Relaxed surfaces of Sc2Co3Si (P63/mmc)

Miller indices refer to the conventional cell with roughly a = 4.9 Å, c = 7.6 Å. A slab's termination, or an adsorbate's site, needn't be the most stable one. Unless it was free, the lattice is the bulk crystal's, which may come from another functional.

A (10-12) slab (24 Co, 16 Sc and 8 Si atoms), relaxed in PBEsol:
48
Lattice="4.9496 0 0 0 11.3226 0 0 0 25.8579" pbc="T T F"
Sc 0 2.358 7.592
Sc 2.475 8.703 8.1
Co 1.223 11.204 8.055
Co 3.727 11.204 8.055
Co 0 5.006 8.542
Si 0 7.254 8.736
Si 2.475 1.611 8.831
Co 0 9.532 9.086
Sc 2.475 5.628 9.152
Co 1.188 3.3 9.673
Co 3.762 3.3 9.673
Sc 0 0.798 10.086
Sc 2.475 10.447 10.289
Co 1.309 7.883 10.546
Co 3.64 7.883 10.546
Sc 0 5.442 10.945
Co 2.475 1.692 11.167
Si 2.475 4.019 11.524
Si 0 9.609 11.498
Co 2.475 6.336 11.942
Sc 0 2.645 12.12
Co 1.257 0.068 12.462
Co 3.692 0.068 12.462
Sc 2.475 8.864 12.809
Sc 0 7.216 13.048
Co 1.217 4.69 13.396
Co 3.732 4.69 13.396
Sc 2.475 2.113 13.738
Co 0 9.744 13.916
Si 0 0.739 14.334
Si 2.475 6.472 14.36
Co 0 3.066 14.691
Sc 2.475 10.639 14.913
Co 1.165 8.197 15.312
Co 3.784 8.197 15.312
Sc 0 5.633 15.569
Sc 2.475 3.96 15.772
Co 1.287 1.457 16.185
Co 3.662 1.457 16.185
Sc 0 10.453 16.706
Co 2.475 6.548 16.772
Si 0 3.146 17.026
Si 2.475 8.826 17.122
Co 2.475 11.074 17.316
Co 1.252 4.876 17.803
Co 3.697 4.876 17.803
Sc 0 7.377 17.758
Sc 2.475 2.4 18.266

A (0001) slab (24 Co, 16 Sc and 8 Si atoms), relaxed in PBEsol:
48
Lattice="4.9496 0 0 0 8.573 0 0 0 29.6926" pbc="T T F"
Si 0 8.571 7.616
Sc 2.475 1.385 7.919
Sc 0 5.72 8.019
Co 0 1.556 9.233
Co 1.314 7.8 9.262
Co 3.636 7.8 9.262
Co 1.214 3.561 9.364
Co 3.736 3.561 9.364
Co 2.475 5.743 9.386
Sc 2.475 1.423 10.703
Sc 0 5.721 10.747
Si 0 0.005 11.052
Si 2.475 4.284 11.188
Sc 0 2.863 11.617
Sc 2.475 7.138 11.622
Co 1.255 0.73 12.966
Co 3.694 0.73 12.966
Co 2.475 2.816 13.008
Co 1.203 5.017 13.022
Co 3.746 5.017 13.022
Co 0 7.125 12.981
Sc 0 2.862 14.399
Sc 2.475 7.139 14.38
Si 0 0.009 14.834
Si 2.475 4.278 14.859
Sc 2.475 1.425 15.294
Sc 0 5.72 15.313
Co 0 1.471 16.684
Co 1.219 3.556 16.726
Co 3.73 3.556 16.726
Co 2.475 5.735 16.711
Co 1.271 7.843 16.671
Co 3.678 7.843 16.671
Sc 2.475 1.423 18.076
Sc 0 5.722 18.07
Si 0 0.002 18.505
Si 2.475 4.282 18.64
Sc 2.475 7.139 18.945
Sc 0 2.864 18.99
Co 1.261 0.726 20.328
Co 3.689 0.726 20.328
Co 0 7.116 20.307
Co 1.161 5.06 20.43
Co 3.789 5.06 20.43
Co 2.475 2.73 20.459
Sc 2.475 7.139 21.674
Sc 0 2.902 21.773
Si 2.475 4.288 22.076

A (10-11) slab (36 Co, 24 Sc and 12 Si atoms), relaxed in PBEsol:
72
Lattice="8.8996 0 0 -2.7528 9.5088 0 0 0 26.026" pbc="T T F"
Si 3.066 0.889 7.67
Sc 5.643 4.212 7.939
Sc 4.309 8.976 7.939
Co 0.971 0.283 8.043
Co -0.534 4.997 8.065
Sc 1.127 2.876 8.368
Sc -0.274 7.68 8.363
Co 4.641 0.001 8.997
Co 3.929 2.476 8.998
Co 3.301 4.812 9.124
Co 2.6 7.203 9.12
Si 6.102 1.768 9.389
Si 4.775 6.536 9.355
Co 8.289 1.067 9.594
Co 7.595 3.519 9.598
Co 6.946 5.832 9.613
Co 6.219 8.293 9.611
Sc 0.737 5.366 10.084
Sc 2.069 0.6 10.193
Co 2.54 3.312 10.737
Co 1.168 8.067 10.739
Sc 5.154 4.088 10.837
Sc 3.785 8.804 10.827
Si 0.307 2.665 11.116
Si -1.064 7.422 11.123
Co 6.967 2.021 11.538
Co 5.598 6.769 11.544
Sc 4.393 1.27 11.569
Sc 3.012 6.026 11.581
Sc 7.495 4.747 12.153
Sc 6.083 9.489 12.18
Co 1.856 1.801 12.694
Co 1.159 4.223 12.673
Co 0.48 6.559 12.677
Co -0.223 8.977 12.697
Si 3.394 3.557 13.013
Si 2.018 8.316 13.013
Co 6.308 0.563 13.332
Co 5.635 2.895 13.329
Co 4.931 5.313 13.349
Co 4.253 7.65 13.353
Sc -0.671 2.383 13.846
Sc 6.817 7.125 13.873
Sc 2.4 5.846 14.445
Co 1.197 0.343 14.488
Sc 3.772 1.094 14.457
Co -0.186 5.103 14.482
Si 6.476 4.45 14.903
Si 5.105 9.207 14.91
Sc 1.627 3.068 15.199
Sc 0.258 7.784 15.189
Co 4.244 3.806 15.287
Co 2.872 8.561 15.289
Sc 6.096 1.764 15.833
Sc 4.675 6.506 15.942
Co -0.125 1.296 16.432
Co -0.807 3.579 16.415
Co -1.534 6.041 16.413
Co -2.183 8.353 16.428
Si 2.062 0.596 16.637
Si 0.637 5.337 16.671
Co 2.812 4.67 16.906
Co 2.111 7.06 16.902
Co 3.524 2.363 17.029
Co 1.482 9.396 17.028
Sc 5.685 4.193 17.663
Sc 4.285 8.997 17.658
Co 7.194 2.081 17.983
Co 5.945 6.876 17.961
Sc 1.102 2.896 18.087
Sc -0.231 7.66 18.087
Si 5.099 1.474 18.356

A (10-13) slab (30 Co, 20 Sc and 10 Si atoms), relaxed in PBEsol with the first 20 atoms held:
60
Lattice="4.9496 0 0 2.4748 14.8348 0 0 0 25.3894" pbc="T T F"
Sc 2.475 10.108 10.695
Co 3.68 12.676 10.825
Co 6.219 12.676 10.825
Sc 2.475 0.378 10.973
Co 4.95 4.036 11.528
Si 2.475 7.403 11.724
Co 4.95 10.771 11.921
Sc 2.475 14.429 12.476
Co 1.269 2.131 12.624
Co 3.68 2.131 12.624
Sc 2.475 4.699 12.754
Sc 4.95 6.392 12.832
Si 4.95 12.963 12.793
Co 3.744 8.96 12.962
Co 6.155 8.96 12.962
Sc 2.475 11.497 13.11
Co 2.475 0.32 13.665
Si 4.95 3.688 13.861
Co 2.475 7.055 14.058
Sc 4.95 10.713 14.613
Si 4.95 0.082 7.619
Co 2.475 3.38 7.954
Sc 4.95 7.067 8.18
Sc 2.475 12.045 8.482
Sc 4.95 13.996 8.45
Si 2.475 5.541 8.568
Co 3.708 9.521 8.56
Co 6.191 9.521 8.56
Co 1.32 1.497 8.749
Co 3.63 1.497 8.749
Sc 4.95 3.894 8.703
Co 2.475 7.719 9.324
Si 4.95 11.143 9.613
Co 2.475 14.419 9.831
Sc 2.475 3.367 10.384
Co 1.169 5.851 10.459
Co 3.781 5.851 10.459
Sc 4.95 8.429 10.637
Si 4.95 1.828 10.654
Co 3.692 13.234 14.835
Co 6.207 13.234 14.835
Sc 4.95 0.98 14.852
Si 2.475 9.253 14.868
Sc 2.475 2.673 14.951
Co 1.302 5.248 15.133
Co 3.648 5.248 15.133
Sc 4.95 7.762 15.203
Co 2.475 11.463 15.92
Si 4.95 14.792 15.973
Co 4.95 3.386 16.255
Co 3.735 9.568 16.746
Co 6.165 9.568 16.746
Sc 2.475 7.155 16.854
Co 1.226 1.575 17.014
Co 3.723 1.575 17.014
Si 4.95 5.583 17.026
Sc 4.95 11.856 17.116
Sc 2.475 13.923 17.071
Sc 2.475 4.01 17.413
Co 4.95 7.761 17.652

A (11-22) slab (30 Co, 20 Sc and 10 Si atoms), relaxed in PBEsol:
60
Lattice="8.573 0 0 0 8.8996 0 0 0 25.1838" pbc="T T F"
Co 2.82 0.155 7.797
Sc 7.137 0.994 8.162
Sc 5.744 5.646 8.19
Si 4.32 1.739 8.542
Sc 1.529 2.092 8.626
Co 3.584 3.977 8.566
Si 8.517 6.216 8.564
Sc 2.78 6.462 8.623
Co 0.807 8.361 8.558
Co 7.905 4.037 8.67
Co 4.936 8.419 8.665
Co 5.826 3.22 9.451
Co 7.06 7.68 9.502
Sc 1.441 4.379 10.324
Sc 2.836 8.828 10.309
Co 7.863 2.509 10.414
Si 8.57 0.317 10.524
Si 4.301 4.782 10.526
Co 4.991 6.974 10.461
Co 3.572 2.534 10.602
Co 0.736 6.96 10.611
Sc 5.725 0.718 10.799
Sc 7.143 5.161 10.805
Co 1.478 1.878 11.544
Co 2.811 6.308 11.557
Sc 5.718 3.01 12.31
Sc 7.143 7.466 12.313
Co 3.558 1.195 12.583
Co 7.854 1.168 12.587
Si 0 3.394 12.592
Co 0.719 5.62 12.597
Co 5.015 5.594 12.601
Si 4.286 7.844 12.592
Sc 2.855 3.778 12.874
Sc 1.43 8.221 12.871
Co 5.762 0.48 13.626
Co 7.095 4.91 13.639
Sc 1.43 1.628 14.379
Sc 2.848 6.07 14.385
Co 5.001 4.254 14.581
Co 7.837 8.728 14.573
Si 4.272 2.006 14.657
Si 0.003 6.471 14.659
Co 3.582 8.714 14.723
Co 0.71 4.279 14.77
Sc 7.132 2.409 14.86
Sc 5.737 6.86 14.875
Co 2.747 3.568 15.733
Co 1.513 8.008 15.682
Co 0.668 2.751 16.514
Co 3.637 7.269 16.519
Sc 5.793 0.326 16.56
Si 0.056 0.573 16.62
Co 4.989 2.811 16.617
Sc 7.044 4.696 16.557
Si 4.253 5.049 16.642
Co 7.766 7.326 16.626
Sc 2.829 1.143 16.994
Sc 1.436 5.794 17.022
Co 5.753 6.634 17.386

A (20-23) slab (42 Co, 28 Sc and 14 Si atoms), relaxed in PBEsol with the first 36 atoms held:
84
Lattice="4.9496 0 0 2.4748 19.6007 0 0 0 26.6428" pbc="T T F"
Co 2.475 3.204 11.147
Co 3.68 13.04 11.105
Co 6.219 13.04 11.105
Si 2.475 5.561 11.254
Co 2.475 7.918 11.361
Co 3.744 17.682 11.403
Co 6.155 17.682 11.403
Sc 2.475 10.571 11.823
Sc 4.95 4.279 12.033
Sc 2.475 15.237 12.092
Si 2.475 19.558 12.063
Sc 4.95 8.945 12.303
Co 1.269 1.834 12.723
Co 3.68 1.834 12.723
Co 4.95 11.598 12.764
Si 4.95 13.955 12.871
Co 1.206 6.475 13.02
Co 3.744 6.475 13.02
Co 4.95 16.312 12.979
Sc 4.95 18.965 13.44
Sc 2.475 4.03 13.71
Si 2.475 8.352 13.68
Sc 2.475 12.673 13.65
Sc 2.475 17.339 13.92
Co 3.744 10.228 14.34
Co 6.155 10.228 14.34
Co 4.95 0.391 14.382
Si 4.95 2.748 14.489
Co 4.95 5.105 14.596
Co 3.68 14.87 14.638
Co 6.219 14.87 14.638
Sc 4.95 7.759 15.058
Sc 2.475 1.467 15.268
Sc 4.95 12.424 15.327
Si 4.95 16.746 15.298
Sc 2.475 6.132 15.538
Sc 4.95 3.401 7.578
Si 4.95 8.437 8.147
Co 4.95 6.195 8.195
Co 4.95 10.78 8.299
Co 1.215 0.96 8.387
Co 3.735 0.96 8.387
Sc 2.475 6.977 8.656
Sc 4.95 13.294 8.71
Sc 4.95 18.112 8.793
Si 2.475 2.792 8.874
Sc 2.475 11.344 8.892
Co 1.205 4.616 9.47
Co 3.745 4.616 9.47
Co 2.475 14.446 9.632
Si 2.475 16.742 9.668
Co 2.475 19.068 9.684
Co 1.28 9.237 9.859
Co 3.67 9.237 9.859
Sc 4.95 2.191 10.248
Sc 4.95 6.858 10.499
Si 4.95 11.159 10.497
Sc 4.95 15.508 10.499
Sc 2.475 0.552 10.707
Co 3.641 18.649 15.977
Co 6.258 18.649 15.977
Co 2.475 8.819 16.081
Si 2.475 11.132 16.087
Co 2.475 13.468 16.168
Co 1.277 3.741 16.27
Co 3.673 3.741 16.27
Sc 2.475 16.118 16.649
Sc 4.95 9.826 16.84
Si 4.95 5.563 16.905
Sc 4.95 1.48 17.053
Sc 4.95 14.464 17.252
Co 1.272 7.394 17.468
Co 3.678 7.394 17.468
Co 2.475 2.185 17.598
Co 4.95 17.258 17.638
Si 4.95 19.541 17.677
Co 3.798 12.019 17.786
Co 6.101 12.019 17.786
Sc 2.475 4.949 18.213
Si 2.475 13.843 18.463
Sc 2.475 18.196 18.513
Sc 2.475 9.965 18.584
Co 3.702 15.785 18.902
Co 6.197 15.785 18.902

A (10-13) slab (60 Co, 40 Sc and 20 Si atoms), relaxed in PBEsol:
120
Lattice="9.8992 0 0 2.4748 14.8348 0 0 0 25.5857" pbc="T T F"
Si 9.899 0.075 7.631
Co 2.494 3.35 7.941
Co 7.405 3.345 7.94
Sc 4.954 7.072 8.156
Sc 9.896 7.061 8.169
Si 2.476 5.52 8.547
Si 7.424 5.514 8.548
Sc 7.425 11.937 8.514
Sc 2.474 12.075 8.476
Sc 5.018 14.058 8.463
Sc 9.831 14.059 8.464
Co 3.702 9.519 8.562
Co 6.189 9.514 8.569
Co 8.661 9.513 8.57
Co 11.146 9.518 8.562
Co 1.339 1.49 8.748
Co 8.562 1.49 8.749
Sc 4.95 3.925 8.721
Sc 9.899 3.876 8.697
Co 3.708 1.537 8.871
Co 6.192 1.537 8.872
Co 2.475 7.71 9.303
Co 7.424 7.699 9.307
Si 4.942 11.13 9.618
Si 9.907 11.13 9.619
Co 7.424 14.473 9.702
Co 2.475 14.429 9.841
Sc 2.481 3.349 10.389
Sc 7.418 3.348 10.392
Co 1.166 5.832 10.432
Co 3.782 5.835 10.438
Co 6.119 5.832 10.441
Co 8.732 5.829 10.435
Sc 4.947 8.41 10.625
Sc 9.902 8.413 10.629
Si 9.899 1.816 10.659
Sc 2.475 10.13 10.709
Sc 7.424 10.084 10.742
Co 6.213 12.681 10.746
Co 8.636 12.682 10.746
Si 4.95 1.846 10.761
Co 3.696 12.683 10.779
Co 11.153 12.683 10.778
Sc 2.468 0.388 11.002
Sc 7.431 0.389 11.003
Co 9.9 4.026 11.505
Co 4.949 4.05 11.535
Si 2.472 7.362 11.673
Si 7.427 7.357 11.688
Co 4.952 10.783 11.945
Co 9.897 10.784 11.945
Sc 2.475 14.412 12.504
Sc 7.425 14.408 12.476
Co 1.253 2.145 12.639
Co 8.647 2.145 12.639
Co 3.688 2.139 12.678
Co 6.211 2.14 12.677
Sc 2.474 4.705 12.759
Sc 7.425 4.715 12.762
Sc 4.95 6.386 12.827
Sc 9.898 6.376 12.824
Si 4.95 12.963 12.793
Si 9.899 12.963 12.793
Co 6.172 8.946 12.946
Co 8.677 8.946 12.947
Co 3.736 8.952 12.908
Co 11.113 8.951 12.909
Sc 2.475 11.518 13.109
Sc 7.424 11.513 13.082
Co 2.473 0.308 13.641
Co 7.427 0.306 13.641
Si 4.952 3.729 13.912
Si 9.897 3.734 13.898
Co 2.475 7.041 14.051
Co 7.424 7.065 14.081
Sc 4.956 10.703 14.583
Sc 9.892 10.702 14.583
Sc 9.899 1.007 14.844
Si 2.475 9.245 14.825
Co 3.686 13.245 14.84
Co 6.203 13.243 14.807
Co 8.646 13.242 14.807
Co 11.163 13.244 14.84
Sc 4.95 0.961 14.877
Si 7.424 9.275 14.927
Sc 2.478 2.681 14.96
Sc 7.422 2.678 14.957
Co 1.306 5.259 15.145
Co 3.642 5.256 15.148
Co 6.259 5.259 15.154
Co 8.591 5.262 15.151
Sc 4.943 7.741 15.197
Sc 9.906 7.743 15.194
Co 7.424 11.497 15.745
Co 2.475 11.452 15.884
Si 4.957 14.796 15.968
Si 9.892 14.796 15.967
Co 4.949 3.381 16.283
Co 9.9 3.392 16.279
Co 3.717 9.553 16.714
Co 11.132 9.554 16.714
Co 6.086 9.601 16.838
Co 8.762 9.601 16.837
Sc 2.474 7.166 16.864
Sc 7.425 7.215 16.889
Co 1.235 1.577 17.016
Co 3.723 1.572 17.024
Co 6.178 1.572 17.024
Co 8.663 1.578 17.016
Si 4.948 5.571 17.039
Si 9.9 5.577 17.038
Sc 4.881 11.867 17.122
Sc 9.967 11.866 17.122
Sc 7.425 13.851 17.109
Sc 2.474 13.989 17.072
Sc 2.47 4.019 17.429
Sc 7.427 4.03 17.417
Co 4.93 7.741 17.645
Co 9.919 7.746 17.646
Si 7.424 11.016 17.955
